Relaxed structures from a DFT study of these cases:
- bis(cyclopentadienyl)ruthenium adsorbed on a full inhibitor layer of butanethiol (bound by BuSH → C4H9S* + ½ H2; 6.1 per nm²) on bare Cu(111)
- the reaction RuCp2 → C10H9Ru* + H* (by C-H scission; RuCp2 = bis(cyclopentadienyl)ruthenium) at a full inhibitor layer of butanethiol (bound by BuSH → C4H9S* + ½ H2; 6.1 per nm²) on bare Cu(111)
- the reaction [C4H9S]* + RuCp2 → C5H5* + [C4H9S]Ru(C5H5) (RuCp2 = bis(cyclopentadienyl)ruthenium) at a full inhibitor layer of butanethiol (bound by BuSH → C4H9S* + ½ H2; 6.1 per nm²) on bare Cu(111)
- bis(cyclopentadienyl)ruthenium adsorbed on a full inhibitor layer of butanethiol (bound by BuSH → C4H9S* + ½ H2; 6.1 per nm²), less one molecule per cell, on bare Cu(111)
- the reaction RuCp2 → C10H9Ru* + H* (by C-H scission; RuCp2 = bis(cyclopentadienyl)ruthenium) at a full inhibitor layer of butanethiol (bound by BuSH → C4H9S* + ½ H2; 6.1 per nm²), less one molecule per cell, on bare Cu(111)
- the reaction [C4H9S]* + RuCp2 → C5H5* + [C4H9S]Ru(C5H5) (RuCp2 = bis(cyclopentadienyl)ruthenium) at a full inhibitor layer of butanethiol (bound by BuSH → C4H9S* + ½ H2; 6.1 per nm²), less one molecule per cell, on bare Cu(111)

They can include metastable forms and reference structures, such as a clean host or a free molecule. Learned potentials proposed many of the starting structures, and made any amorphous part.

A slab (C46Cu108H91RuS9), relaxed in r2SCAN+rVV10 with the first 54 atoms held:
255
Lattice="13.0813 0 0 -6.5407 11.3288 0 0 0 32.5" pbc="T T F"
Cu 2.907 0 6
Cu 7.267 0 6
Cu 11.628 0 6
Cu 0.727 1.259 6
Cu 5.087 1.259 6
Cu 9.448 1.259 6
Cu -1.454 2.518 6
Cu 2.907 2.518 6
Cu 7.267 2.518 6
Cu 0.727 3.776 6
Cu 5.087 3.776 6
Cu 9.448 3.776 6
Cu -1.454 5.035 6
Cu 2.907 5.035 6
Cu 7.267 5.035 6
Cu -3.634 6.294 6
Cu 0.727 6.294 6
Cu 5.087 6.294 6
Cu -1.454 7.553 6
Cu 2.907 7.553 6
Cu 7.267 7.553 6
Cu -3.634 8.811 6
Cu 0.727 8.811 6
Cu 5.087 8.811 6
Cu -5.814 10.07 6
Cu -1.453 10.07 6
Cu 2.907 10.07 6
Cu 1.454 0 8.056
Cu 5.814 0 8.056
Cu 10.174 0 8.056
Cu -0.727 1.259 8.056
Cu 3.634 1.259 8.056
Cu 7.994 1.259 8.056
Cu 1.454 2.518 8.056
Cu 5.814 2.518 8.056
Cu 10.174 2.518 8.056
Cu -0.727 3.776 8.056
Cu 3.634 3.776 8.056
Cu 7.994 3.776 8.056
Cu -2.907 5.035 8.056
Cu 1.454 5.035 8.056
Cu 5.814 5.035 8.056
Cu -0.727 6.294 8.056
Cu 3.634 6.294 8.056
Cu 7.994 6.294 8.056
Cu -2.907 7.553 8.056
Cu 1.454 7.553 8.056
Cu 5.814 7.553 8.056
Cu -5.087 8.811 8.056
Cu -0.727 8.811 8.056
Cu 3.634 8.811 8.056
Cu -2.907 10.07 8.056
Cu 1.454 10.07 8.056
Cu 5.814 10.07 8.056
Cu 2.166 1.25 10.133
Cu 6.526 1.25 10.133
Cu 10.886 1.25 10.133
Cu -0.005 2.517 10.092
Cu 4.356 2.517 10.093
Cu 8.716 2.517 10.093
Cu 2.178 3.757 10.095
Cu 6.538 3.757 10.096
Cu 10.898 3.758 10.095
Cu -0.016 5.026 10.134
Cu 4.345 5.026 10.134
Cu 8.705 5.026 10.134
Cu -2.185 6.292 10.093
Cu 2.175 6.291 10.092
Cu 6.535 6.292 10.093
Cu -0.002 7.534 10.095
Cu 4.358 7.533 10.094
Cu 8.719 7.534 10.095
Cu -2.195 8.802 10.133
Cu 2.165 8.802 10.132
Cu 6.526 8.802 10.132
Cu -4.365 10.069 10.093
Cu -0.005 10.069 10.093
Cu 4.355 10.069 10.092
Cu -2.182 11.31 10.094
Cu 2.177 11.311 10.094
Cu 6.538 11.31 10.093
Cu 0.732 1.255 12.143
Cu 5.094 1.255 12.145
Cu 9.453 1.255 12.146
Cu -1.446 2.56 12.147
Cu 2.915 2.558 12.149
Cu 7.275 2.559 12.149
Cu 0.734 3.723 12.144
Cu 5.094 3.724 12.146
Cu 9.454 3.724 12.145
Cu -1.45 5.03 12.148
Cu 2.91 5.029 12.148
Cu 7.272 5.03 12.149
Cu -3.627 6.336 12.147
Cu 0.733 6.335 12.147
Cu 5.094 6.335 12.148
Cu -1.448 7.499 12.142
Cu 2.912 7.497 12.139
Cu 7.274 7.499 12.142
Cu -3.63 8.807 12.148
Cu 0.73 8.807 12.147
Cu 5.093 8.807 12.143
Cu -5.807 10.114 12.146
Cu -1.446 10.114 12.146
Cu 2.913 10.114 12.144
Cu -3.626 11.278 12.144
Cu 0.734 11.278 12.145
Cu 5.094 11.277 12.142
S 3.582 1.254 13.918
S 7.941 1.253 13.92
S 12.296 1.256 13.914
S 1.386 5.03 13.918
S 5.752 5.029 13.919
S 10.11 5.029 13.918
S -0.801 8.806 13.913
S 3.567 8.804 13.903
S 7.923 8.809 13.913
H 1.036 0.401 15.238
H 1.009 2.172 15.232
H 5.372 2.166 15.244
H 3.185 5.921 15.247
H 5.39 0.396 15.257
H 9.746 0.382 15.255
C 0.39 1.277 15.344
H 9.734 2.152 15.251
H -1.185 4.143 15.266
H 7.533 4.145 15.276
H 3.178 4.151 15.265
H -1.176 5.913 15.255
H 7.548 5.915 15.254
H 0.995 7.943 15.263
H 5.355 7.937 15.263
H -3.36 7.953 15.266
H -3.385 9.723 15.257
H 0.978 9.713 15.255
H 5.339 9.708 15.256
C 4.748 1.275 15.356
C 9.107 1.263 15.359
C -1.814 5.032 15.362
C 2.548 5.04 15.359
C 6.907 5.037 15.366
C -4.006 8.83 15.361
C 0.353 8.822 15.359
C 4.713 8.817 15.355
C -0.386 1.267 16.646
C 3.903 8.815 16.636
H 3.23 9.681 16.64
H 3.314 0.395 16.687
H 7.668 0.384 16.687
H 12.044 0.385 16.673
C 3.966 1.276 16.655
C 8.327 1.26 16.66
H -1.056 2.135 16.679
H 3.297 2.145 16.677
H 7.665 2.134 16.69
H 1.092 4.189 16.687
H 5.442 4.196 16.69
H 9.808 4.177 16.685
C -2.603 5.044 16.658
C 1.763 5.056 16.657
C 6.115 5.061 16.66
H -3.253 5.927 16.678
H 1.112 5.938 16.677
H 5.468 5.946 16.672
H -1.094 7.939 16.676
H 3.253 7.932 16.654
H 7.631 7.939 16.674
C -4.802 8.823 16.652
C -0.441 8.82 16.652
H -5.474 9.689 16.671
H -1.108 9.69 16.672
H 1.201 0.414 17.824
H 9.898 0.391 17.849
H 5.52 2.17 17.849
H 5.535 0.424 17.858
C 0.519 1.27 17.875
C 4.866 1.291 17.887
C 9.23 1.259 17.89
H 9.886 2.137 17.859
H 1.157 2.16 17.858
H -1.058 4.157 17.867
H 3.313 4.171 17.859
H 7.647 4.172 17.886
C -1.708 5.039 17.894
C 2.662 5.052 17.889
C 7.006 5.061 17.899
H -1.036 5.904 17.859
H 3.333 5.918 17.852
H 7.689 5.917 17.853
H -3.226 7.982 17.854
H 1.121 7.961 17.858
H 5.438 7.971 17.891
C -3.913 8.835 17.892
C 0.453 8.829 17.888
C 4.767 8.838 17.892
H -3.278 9.728 17.878
H 1.109 9.707 17.853
H 5.421 9.717 17.867
H 12.182 0.324 19.204
C -0.271 1.219 19.175
C 8.448 1.248 19.197
C 4.08 1.292 19.192
C -2.502 5.053 19.194
C 1.876 5.066 19.194
C 6.211 5.104 19.198
H 5.579 5.997 19.244
H 7.755 7.881 19.225
H 3.303 7.957 19.232
C -4.716 8.789 19.185
C -0.335 8.827 19.19
C 3.934 8.849 19.166
H 3.267 9.717 19.188
H 3.444 0.405 19.269
H 7.81 0.361 19.267
H -0.934 2.084 19.274
H 7.796 2.123 19.274
H 3.427 2.167 19.258
H 1.217 4.196 19.267
H 5.552 4.236 19.286
H 9.928 4.178 19.268
H -3.139 5.939 19.257
H 1.248 5.958 19.268
H -0.977 7.943 19.262
H -5.395 9.644 19.262
H -0.982 9.706 19.262
H 0.386 1.197 20.047
H 9.111 1.248 20.065
H 4.744 1.304 20.059
H -1.842 5.053 20.065
H 2.542 5.052 20.06
H 6.866 5.117 20.072
H -4.067 8.794 20.064
H 0.328 8.828 20.059
H 4.552 8.887 20.065
H 6.484 7.958 21.147
H 4.732 11.172 21.15
H 4.127 6.742 21.64
H 2.406 9.935 21.721
C 6.069 7.75 22.12
C 4.358 10.952 22.137
C 4.822 7.103 22.383
C 3.125 10.298 22.44
Ru 4.774 9.111 23.225
C 6.677 8.063 23.374
C 5.004 11.272 23.369
H 12.493 0.447 23.474
H 7.629 8.551 23.511
C 4.661 7.015 23.799
C 3.009 10.214 23.862
H 3.823 6.575 24.316
C 5.808 7.608 24.412
H 2.187 9.778 24.407
C 4.171 10.816 24.436
H 5.987 7.695 25.472
H 4.38 10.913 25.49

A slab (C46Cu108H91RuS9), relaxed in r2SCAN+rVV10 with the first 54 atoms held:
255
Lattice="13.0813 0 0 -6.5407 11.3288 0 0 0 32.5" pbc="T T F"
Cu 2.907 0 6
Cu 7.267 0 6
Cu 11.628 0 6
Cu 0.727 1.259 6
Cu 5.087 1.259 6
Cu 9.448 1.259 6
Cu -1.454 2.518 6
Cu 2.907 2.518 6
Cu 7.267 2.518 6
Cu 0.727 3.776 6
Cu 5.087 3.776 6
Cu 9.448 3.776 6
Cu -1.454 5.035 6
Cu 2.907 5.035 6
Cu 7.267 5.035 6
Cu -3.634 6.294 6
Cu 0.727 6.294 6
Cu 5.087 6.294 6
Cu -1.454 7.553 6
Cu 2.907 7.553 6
Cu 7.267 7.553 6
Cu -3.634 8.811 6
Cu 0.727 8.811 6
Cu 5.087 8.811 6
Cu -5.814 10.07 6
Cu -1.453 10.07 6
Cu 2.907 10.07 6
Cu 1.454 0 8.056
Cu 5.814 0 8.056
Cu 10.174 0 8.056
Cu -0.727 1.259 8.056
Cu 3.634 1.259 8.056
Cu 7.994 1.259 8.056
Cu 1.454 2.518 8.056
Cu 5.814 2.518 8.056
Cu 10.174 2.518 8.056
Cu -0.727 3.776 8.056
Cu 3.634 3.776 8.056
Cu 7.994 3.776 8.056
Cu -2.907 5.035 8.056
Cu 1.454 5.035 8.056
Cu 5.814 5.035 8.056
Cu -0.727 6.294 8.056
Cu 3.634 6.294 8.056
Cu 7.994 6.294 8.056
Cu -2.907 7.553 8.056
Cu 1.454 7.553 8.056
Cu 5.814 7.553 8.056
Cu -5.087 8.811 8.056
Cu -0.727 8.811 8.056
Cu 3.634 8.811 8.056
Cu -2.907 10.07 8.056
Cu 1.454 10.07 8.056
Cu 5.814 10.07 8.056
Cu 2.167 1.25 10.131
Cu 6.527 1.25 10.131
Cu 10.888 1.25 10.131
Cu -0.003 2.517 10.091
Cu 4.358 2.517 10.091
Cu 8.718 2.517 10.092
Cu 2.179 3.757 10.092
Cu 6.54 3.758 10.093
Cu 10.9 3.758 10.093
Cu -0.014 5.026 10.131
Cu 4.347 5.026 10.132
Cu 8.708 5.026 10.132
Cu -2.182 6.293 10.091
Cu 2.177 6.292 10.09
Cu 6.538 6.293 10.091
Cu 0 7.534 10.092
Cu 4.36 7.533 10.09
Cu 8.721 7.534 10.092
Cu -2.192 8.802 10.13
Cu 2.167 8.802 10.129
Cu 6.529 8.802 10.129
Cu -4.362 10.07 10.09
Cu -0.002 10.07 10.091
Cu 4.359 10.07 10.088
Cu -2.181 11.31 10.093
Cu 2.179 11.312 10.091
Cu 6.54 11.31 10.092
Cu 0.733 1.253 12.143
Cu 5.093 1.253 12.144
Cu 9.454 1.254 12.144
Cu -1.444 2.559 12.143
Cu 2.916 2.558 12.143
Cu 7.276 2.559 12.144
Cu 0.736 3.722 12.14
Cu 5.096 3.723 12.141
Cu 9.456 3.723 12.142
Cu -1.448 5.029 12.145
Cu 2.912 5.028 12.144
Cu 7.274 5.03 12.145
Cu -3.624 6.335 12.142
Cu 0.736 6.334 12.144
Cu 5.097 6.333 12.144
Cu -1.444 7.498 12.14
Cu 2.916 7.496 12.135
Cu 7.277 7.499 12.139
Cu -3.625 8.806 12.141
Cu 0.733 8.806 12.142
Cu 5.095 8.805 12.136
Cu -5.804 10.111 12.142
Cu -1.443 10.111 12.143
Cu 2.917 10.113 12.138
Cu -3.624 11.275 12.141
Cu 0.736 11.276 12.141
Cu 5.097 11.275 12.139
S 3.571 1.254 13.914
S 7.933 1.255 13.914
S 12.289 1.254 13.912
S 1.386 5.03 13.915
S 5.753 5.028 13.914
S 10.111 5.026 13.914
S -0.79 8.806 13.911
S 3.566 8.801 13.897
S 7.938 8.807 13.909
H 1.025 0.405 15.245
H 5.366 2.146 15.247
H 9.724 2.156 15.248
H 3.183 5.934 15.238
H 5.36 7.909 15.232
H 1.023 7.952 15.248
H -3.355 9.713 15.243
H 0.988 9.723 15.25
H 5.373 9.68 15.223
H 5.362 0.375 15.262
H 9.724 0.385 15.268
H 0.98 2.176 15.255
H -1.191 4.12 15.259
H 3.183 4.164 15.264
H 7.548 4.159 15.265
H -1.167 5.891 15.255
H 7.54 5.93 15.252
H -3.349 7.942 15.261
C 4.734 8.799 15.332
C 0.37 1.273 15.354
C 4.731 1.263 15.358
C 9.091 1.271 15.36
C -1.812 5.015 15.359
C 6.911 5.042 15.361
C 2.55 5.05 15.355
C -3.985 8.826 15.354
C 0.373 8.825 15.353
C -4.775 8.835 16.649
C 3.947 8.813 16.627
H 3.293 9.694 16.645
H 3.275 0.408 16.681
H 7.632 0.417 16.683
H 12.028 0.351 16.668
C -0.416 1.244 16.651
C 3.944 1.275 16.655
C 8.303 1.284 16.657
H -1.099 2.101 16.683
H 3.294 2.158 16.679
H 7.653 2.167 16.68
H 1.103 4.197 16.694
H 5.47 4.168 16.691
H 9.804 4.168 16.681
C -2.599 5.029 16.656
C 6.122 5.049 16.657
C 1.768 5.069 16.655
H -3.241 5.919 16.683
H 1.112 5.948 16.673
H 5.454 5.919 16.67
H -1.05 7.917 16.679
H 3.28 7.943 16.657
H 7.645 7.961 16.678
C -0.411 8.807 16.652
H -5.434 9.711 16.667
H -1.09 9.668 16.68
H 1.179 0.411 17.832
H 3.338 5.948 17.839
H 7.682 5.944 17.84
H -3.208 7.974 17.849
H 1.173 7.969 17.844
H 1.133 9.715 17.847
H 5.519 9.676 17.816
H 5.489 0.38 17.858
H 9.856 0.397 17.854
C 0.481 1.254 17.885
C 4.843 1.266 17.888
C 9.199 1.274 17.892
H 5.52 2.127 17.851
H 9.865 2.144 17.864
H 1.104 2.156 17.876
H -1.063 4.118 17.859
H 3.329 4.201 17.857
H 7.676 4.197 17.882
C -1.701 5.01 17.89
C 2.672 5.078 17.885
C 7.017 5.074 17.893
H -1.016 5.865 17.854
H 5.484 7.93 17.852
C -3.879 8.84 17.884
C 0.492 8.827 17.882
C 4.84 8.818 17.863
H -3.228 9.722 17.858
H 12.164 0.273 19.216
C -0.31 1.183 19.184
C 4.057 1.286 19.193
C 8.409 1.271 19.195
C -2.488 5.035 19.194
C 1.892 5.096 19.193
C 6.226 5.109 19.194
H 5.58 5.991 19.236
H 7.777 7.929 19.241
C -4.674 8.821 19.184
C -0.29 8.805 19.188
C 4.039 8.865 19.156
H 3.396 9.751 19.181
H 3.395 0.418 19.267
H 7.755 0.396 19.258
H -0.991 2.033 19.282
H 3.431 2.18 19.262
H 7.774 2.158 19.272
H 1.24 4.221 19.275
H 5.582 4.229 19.288
H 9.927 4.17 19.27
H -3.111 5.932 19.261
H 1.258 5.984 19.263
H -0.921 7.914 19.256
H 3.388 7.99 19.251
H -5.331 9.693 19.258
H -0.947 9.677 19.27
H 4.68 8.899 20.039
H 0.348 1.177 20.056
H 4.722 1.275 20.059
H 9.068 1.256 20.066
H -1.825 5.023 20.061
H 2.562 5.094 20.057
H 6.885 5.137 20.065
H -4.015 8.822 20.056
H 0.377 8.807 20.054
H 4.555 11.257 21.262
H 6.699 8.306 21.396
H 2.371 9.683 21.431
H 4.505 6.74 21.55
C 4.071 10.938 22.172
C 6.198 8 22.302
C 2.914 10.105 22.262
C 5.038 7.17 22.385
Ru 4.584 9.117 23.255
C 4.473 11.281 23.5
C 6.588 8.348 23.632
C 2.601 9.932 23.646
H 11.853 0.576 23.767
C 4.712 7.003 23.766
H 7.431 8.964 23.905
H 1.778 9.357 24.043
H 3.889 6.424 24.158
C 3.564 10.659 24.411
C 5.67 7.731 24.537
H 3.598 10.728 25.487
H 5.697 7.8 25.614

A slab (C42Cu108H82RuS8), relaxed in r2SCAN+rVV10 with the first 54 atoms held:
241
Lattice="13.0813 0 0 -6.5407 11.3288 0 0 0 32.5" pbc="T T F"
Cu 2.907 0 6
Cu 7.267 0 6
Cu 11.628 0 6
Cu 0.727 1.259 6
Cu 5.087 1.259 6
Cu 9.448 1.259 6
Cu -1.454 2.518 6
Cu 2.907 2.518 6
Cu 7.267 2.518 6
Cu 0.727 3.776 6
Cu 5.087 3.776 6
Cu 9.448 3.776 6
Cu -1.454 5.035 6
Cu 2.907 5.035 6
Cu 7.267 5.035 6
Cu -3.634 6.294 6
Cu 0.727 6.294 6
Cu 5.087 6.294 6
Cu -1.454 7.553 6
Cu 2.907 7.553 6
Cu 7.267 7.553 6
Cu -3.634 8.811 6
Cu 0.727 8.811 6
Cu 5.087 8.811 6
Cu -5.814 10.07 6
Cu -1.453 10.07 6
Cu 2.907 10.07 6
Cu 1.454 0 8.056
Cu 5.814 0 8.056
Cu 10.174 0 8.056
Cu -0.727 1.259 8.056
Cu 3.634 1.259 8.056
Cu 7.994 1.259 8.056
Cu 1.454 2.518 8.056
Cu 5.814 2.518 8.056
Cu 10.174 2.518 8.056
Cu -0.727 3.776 8.056
Cu 3.634 3.776 8.056
Cu 7.994 3.776 8.056
Cu -2.907 5.035 8.056
Cu 1.454 5.035 8.056
Cu 5.814 5.035 8.056
Cu -0.727 6.294 8.056
Cu 3.634 6.294 8.056
Cu 7.994 6.294 8.056
Cu -2.907 7.553 8.056
Cu 1.454 7.553 8.056
Cu 5.814 7.553 8.056
Cu -5.087 8.811 8.056
Cu -0.727 8.811 8.056
Cu 3.634 8.811 8.056
Cu -2.907 10.07 8.056
Cu 1.454 10.07 8.056
Cu 5.814 10.07 8.056
Cu 2.171 1.248 10.125
Cu 6.539 1.241 10.128
Cu 10.894 1.254 10.135
Cu -0.009 2.507 10.078
Cu 4.36 2.502 10.104
Cu 8.727 2.53 10.102
Cu 2.192 3.737 10.104
Cu 6.533 3.752 10.096
Cu 10.894 3.763 10.123
Cu -0.027 5.021 10.108
Cu 4.366 5.018 10.104
Cu 8.695 5.017 10.121
Cu -2.198 6.271 10.105
Cu 2.184 6.293 10.096
Cu 6.535 6.291 10.091
Cu -0.008 7.547 10.086
Cu 4.354 7.541 10.091
Cu 8.708 7.537 10.08
Cu -2.195 8.802 10.122
Cu 2.167 8.806 10.141
Cu 6.519 8.808 10.132
Cu -4.37 10.059 10.081
Cu 0.002 10.064 10.126
Cu 4.357 10.079 10.094
Cu -2.171 11.297 10.099
Cu 2.179 11.317 10.102
Cu 6.542 11.316 10.1
Cu 5.124 1.227 12.133
Cu 0.743 1.287 12.148
Cu 9.474 1.287 12.141
Cu 7.284 2.554 12.126
Cu 0.766 3.786 12.1
Cu 2.907 5.007 12.101
Cu 7.246 5.021 12.147
Cu 0.746 6.266 12.099
Cu 5.069 6.333 12.118
Cu 9.389 6.326 12.111
Cu -1.471 7.481 12.102
Cu 7.236 7.502 12.133
Cu -3.64 8.797 12.136
Cu 5.071 8.812 12.146
Cu -5.815 10.119 12.149
Cu 2.917 10.122 12.141
Cu -3.644 11.278 12.094
Cu 2.905 2.53 12.213
Cu -1.423 2.567 12.15
Cu 5.078 3.705 12.152
Cu 9.457 3.784 12.2
Cu -1.38 5.021 12.203
Cu 2.897 7.466 12.168
Cu 0.751 8.767 12.182
Cu -1.463 10.067 12.188
Cu 0.741 11.27 12.18
Cu 5.093 11.289 12.154
S 3.768 1.211 13.937
S 8.027 1.238 13.928
S 12.37 1.176 13.933
S 5.733 5.027 13.894
S -2.897 5.11 13.931
S 3.554 8.833 13.921
S 7.939 8.784 13.893
S -0.694 8.863 13.943
H 2.692 3.323 15.069
H 0.006 3.448 15.11
C 2.105 4.223 15.129
C 2.605 5.561 15.13
H 3.641 5.852 15.087
H -0.7 6.058 15.141
H 1.544 7.519 15.146
H 5.775 1.519 15.245
H 10.043 1.543 15.219
C 0.678 4.288 15.159
C 0.301 5.664 15.177
C 1.489 6.445 15.161
H -3.305 7.994 15.24
H 5.417 8.014 15.209
H -5.705 11.205 15.239
H 1.248 1.591 15.283
H 7.611 5.58 15.281
H -3.488 9.758 15.329
H 5.26 9.771 15.314
H 2.937 11.204 15.269
C 0.425 0.881 15.369
C 9.162 0.918 15.36
C 4.732 1.801 15.408
H 4.68 2.892 15.39
H 7.161 3.867 15.407
C 6.773 4.89 15.409
C -4.026 8.806 15.368
C 4.707 8.829 15.372
H 1.073 9.676 15.373
H -0.357 10.716 15.419
C -0.018 9.68 15.465
H -1.96 3.69 15.633
C 10.232 4.322 15.61
H 9.354 3.678 15.666
H 7.72 7.69 16.626
C -4.853 8.663 16.631
H 7.432 9.414 16.628
H 4.256 0.13 16.672
H 11.936 0.302 16.706
C -0.337 1.039 16.67
C 4.164 1.223 16.689
C 8.459 1.198 16.673
H 3.092 1.439 16.743
H -0.822 2.022 16.693
H 8.07 2.223 16.67
H 5.064 4.584 16.696
C 5.979 5.184 16.674
H 9.331 5.946 16.687
H -1.999 6.009 16.669
H 5.651 6.23 16.668
H 3.463 7.715 16.743
C 3.962 8.689 16.692
H -1.587 8.946 16.722
C -0.495 8.99 16.733
H 3.166 9.443 16.743
H 7.589 0.545 16.763
C -2.85 5.327 16.751
H -0.136 7.955 16.762
Ru 1.491 5.228 16.965
H 5.474 9.794 17.732
H 1.166 0.006 17.828
H 10.223 1.693 17.791
H 7.734 5.526 17.836
H 9.799 0.002 17.858
C 0.554 0.912 17.901
C 9.373 1.011 17.879
H 5.928 1.618 17.87
H 1.255 1.753 17.903
C 4.849 1.785 17.932
H 4.72 2.871 17.939
H 7.188 3.867 17.852
C 6.839 4.904 17.903
H -3.239 8.041 17.902
H 5.663 8.07 17.855
C -4.021 8.806 17.9
C 4.912 8.866 17.875
H -3.502 9.772 17.877
H -0.335 10.784 17.895
C -0.032 9.737 17.983
H 1.065 9.747 18.015
H 9.547 3.809 18.114
C 10.296 4.606 18.098
H -1.811 4.111 18.167
H 3.799 5.918 18.567
H 1.69 7.585 18.637
C 2.768 5.626 18.669
C 1.648 6.51 18.703
H 2.88 3.394 18.798
C 2.281 4.288 18.775
C 0.469 5.716 18.825
C 0.859 4.345 18.871
H -0.54 6.085 18.876
H 0.199 3.502 18.986
C -0.24 0.894 19.202
C 4.308 1.185 19.223
C 8.664 1.24 19.208
H 7.697 7.754 19.221
C -4.843 8.702 19.177
C 4.242 8.896 19.242
H 7.5 9.504 19.24
H 12.201 0.011 19.264
H 4.479 0.108 19.256
H 7.844 0.532 19.348
H 3.229 1.34 19.314
H -0.898 1.764 19.279
H 8.239 2.247 19.262
C 6.174 5.14 19.251
C -3.003 5.508 19.308
H -2.384 6.407 19.271
H -1.677 9.179 19.284
C -0.585 9.181 19.29
H 3.469 9.669 19.293
H 5.311 4.487 19.398
H 9.044 5.847 19.37
H 5.832 6.173 19.357
H 3.77 7.945 19.488
H -0.256 8.159 19.471
H 9.352 1.126 20.049
H 4.971 9.11 20.028
H 0.417 0.894 20.075
H 4.785 1.625 20.102
H 6.875 4.944 20.066
H -4.207 8.761 20.064
H -0.261 9.785 20.141
H -2.77 4.984 20.237
